Relaxed crystal structures

Li2MgBi (Fm-3m), relaxed in r2SCAN:
{"group": "Fm-3m", "cell": {"a": 6.933}, "sites": [["Mg", "4a", 0, 0, 0], ["Li", "8c", 0.25, 0.25, 0.25], ["Bi", "4b", 0.5, 0.5, 0.5]]}

Li2AgBi (Fm-3m), relaxed in r2SCAN:
{"group": "Fm-3m", "cell": {"a": 6.69}, "sites": [["Ag", "4a", 0, 0, 0], ["Li", "8c", 0.25, 0.25, 0.25], ["Bi", "4b", 0.5, 0.5, 0.5]]}

Li2PbBi (Fm-3m), relaxed in r2SCAN:
{"group": "Fm-3m", "cell": {"a": 7.167}, "sites": [["Pb", "4a", 0, 0, 0], ["Li", "8c", 0.25, 0.25, 0.25], ["Bi", "4b", 0.5, 0.5, 0.5]]}

Na2CdBi (Fm-3m), relaxed in r2SCAN:
{"group": "Fm-3m", "cell": {"a": 7.495}, "sites": [["Cd", "4a", 0, 0, 0], ["Na", "8c", 0.25, 0.25, 0.25], ["Bi", "4b", 0.5, 0.5, 0.5]]}

LiMg2Bi (Fm-3m), relaxed in r2SCAN:
{"group": "Fm-3m", "cell": {"a": 7.297}, "sites": [["Li", "4a", 0, 0, 0], ["Mg", "8c", 0.25, 0.25, 0.25], ["Bi", "4b", 0.5, 0.5, 0.5]]}

Li2ScBi (Fm-3m), relaxed in PBEsol:
{"group": "Fm-3m", "cell": {"a": 6.758}, "sites": [["Sc", "4a", 0, 0, 0], ["Li", "8c", 0.25, 0.25, 0.25], ["Bi", "4b", 0.5, 0.5, 0.5]]}

CaTl2Bi (Fm-3m), relaxed in PBEsol:
{"group": "Fm-3m", "cell": {"a": 7.756}, "sites": [["Ca", "4a", 0, 0, 0], ["Tl", "8c", 0.25, 0.25, 0.25], ["Bi", "4b", 0.5, 0.5, 0.5]]}

NaTl2Bi (Fm-3m), relaxed in r2SCAN:
{"group": "Fm-3m", "cell": {"a": 7.86}, "sites": [["Na", "4a", 0, 0, 0], ["Tl", "8c", 0.25, 0.25, 0.25], ["Bi", "4b", 0.5, 0.5, 0.5]]}

KTl2Bi (Fm-3m), relaxed in r2SCAN:
{"group": "Fm-3m", "cell": {"a": 8.087}, "sites": [["K", "4a", 0, 0, 0], ["Tl", "8c", 0.25, 0.25, 0.25], ["Bi", "4b", 0.5, 0.5, 0.5]]}

NaIn2Bi (Fm-3m), relaxed in r2SCAN:
{"group": "Fm-3m", "cell": {"a": 7.75}, "sites": [["Na", "4a", 0, 0, 0], ["In", "8c", 0.25, 0.25, 0.25], ["Bi", "4b", 0.5, 0.5, 0.5]]}

LiTl2Bi (Fm-3m), relaxed in r2SCAN:
{"group": "Fm-3m", "cell": {"a": 7.731}, "sites": [["Li", "4a", 0, 0, 0], ["Tl", "8c", 0.25, 0.25, 0.25], ["Bi", "4b", 0.5, 0.5, 0.5]]}

NaTl2Bi (Fm-3m), relaxed in PBEsol:
{"group": "Fm-3m", "cell": {"a": 7.744}, "sites": [["Na", "4a", 0, 0, 0], ["Tl", "8c", 0.25, 0.25, 0.25], ["Bi", "4b", 0.5, 0.5, 0.5]]}

BaTl2Bi (Fm-3m), relaxed in PBEsol:
{"group": "Fm-3m", "cell": {"a": 8.008}, "sites": [["Ba", "4a", 0, 0, 0], ["Tl", "8c", 0.25, 0.25, 0.25], ["Bi", "4b", 0.5, 0.5, 0.5]]}

Li2AuBi (Fm-3m), relaxed in r2SCAN:
{"group": "Fm-3m", "cell": {"a": 6.61}, "sites": [["Au", "4a", 0, 0, 0], ["Li", "8c", 0.25, 0.25, 0.25], ["Bi", "4b", 0.5, 0.5, 0.5]]}
